Relaxed crystal structures

BaLaMgRuO6 (I-4), relaxed in r2SCAN+rVV10:
{"group": "I-4", "cell": {"a": 5.584, "c": 8.036}, "sites": [["Ba", "2a", 0, 0, 0], ["La", "2b", 0, 0, 0.5], ["Mg", "2c", 0, 0.5, 0.25], ["Ru", "2d", 0, 0.5, 0.75], ["O", "4f", 0, 0.5, 0.507], ["O", "8g", 0.202, 0.2154, 0.7349]]}

LiLa2RuO6 (P21/c), relaxed in r2SCAN+rVV10:
{"group": "P2_1/c", "cell": {"a": 5.534, "b": 5.587, "c": 9.57, "beta": 125.29}, "sites": [["Li", "2a", 0, 0, 0], ["La", "4e", 0.2416, 0.042, 0.7489], ["Ru", "2d", 0.5, 0, 0.5], ["O", "4e", 0.1795, 0.2024, 0.4599], ["O", "4e", 0.2581, 0.7187, 0.4586], ["O", "4e", 0.3342, 0.0161, 0.2573]]}

SrLaZnRuO6 (Pc), relaxed in r2SCAN+rVV10:
{"group": "Pc", "cell": {"a": 5.576, "b": 5.586, "c": 9.634, "beta": 125.29}, "sites": [["Sr", "2a", 0, 0.221, 0], ["La", "2a", 0.4893, 0.2861, 0.5012], ["Zn", "2a", 0.7455, 0.2452, 0.2507], ["Ru", "2a", 0.2454, 0.2489, 0.7501], ["O", "2a", 0.0082, 0.4636, 0.7838], ["O", "2a", 0.0814, 0.0319, 0.2885], ["O", "2a", 0.4224, 0.479, 0.2136], ["O", "2a", 0.4853, 0.0441, 0.7107], ["O", "2a", 0.5503, 0.2655, 0.9924], ["O", "2a", 0.9251, 0.2402, 0.5069]]}

Ca2LaRuO6 (Pc), relaxed in r2SCAN+rVV10:
{"group": "Pc", "cell": {"a": 5.587, "b": 5.836, "c": 9.771, "beta": 124.69}, "sites": [["Ca", "2a", 0, 0.1898, 0], ["Ca", "2a", 0.2656, 0.2472, 0.7482], ["La", "2a", 0.5264, 0.305, 0.4948], ["Ru", "2a", 0.7638, 0.2497, 0.2459], ["O", "2a", 0.0983, 0.2028, 0.4764], ["O", "2a", 0.4229, 0.292, 0.0183], ["O", "2a", 0.5328, 0.0672, 0.2974], ["O", "2a", 0.6554, 0.4693, 0.81], ["O", "2a", 0.8786, 0.0272, 0.6833], ["O", "2a", 0.998, 0.4295, 0.1951]]}

SrLaNiRuO6 (Pc), relaxed in r2SCAN+rVV10:
{"group": "Pc", "cell": {"a": 5.531, "b": 5.525, "c": 9.589, "beta": 125.3}, "sites": [["Sr", "2a", 0, 0.226, 0], ["La", "2a", 0.4895, 0.2833, 0.4989], ["Ni", "2a", 0.2443, 0.2472, 0.7498], ["Ru", "2a", 0.7449, 0.2471, 0.2497], ["O", "2a", 0.0657, 0.0411, 0.2877], ["O", "2a", 0.4452, 0.4683, 0.2212], ["O", "2a", 0.504, 0.0344, 0.7138], ["O", "2a", 0.5559, 0.259, 0.0044], ["O", "2a", 0.9235, 0.2427, 0.4956], ["O", "2a", 0.9939, 0.4773, 0.7796]]}

BaLaMgRuO6 (R3), relaxed in r2SCAN+rVV10:
{"group": "R3", "cell": {"a": 5.633, "c": 13.691}, "sites": [["Mg", "3a", 0, 0, 0], ["Ru", "3a", 0, 0, 0.4998], ["Ba", "3a", 0, 0, 0.2493], ["La", "3a", 0, 0, 0.7501], ["O", "9b", 0.525, 0.9907, 0.2473], ["O", "9b", 0.4441, 0.0103, 0.7509]]}
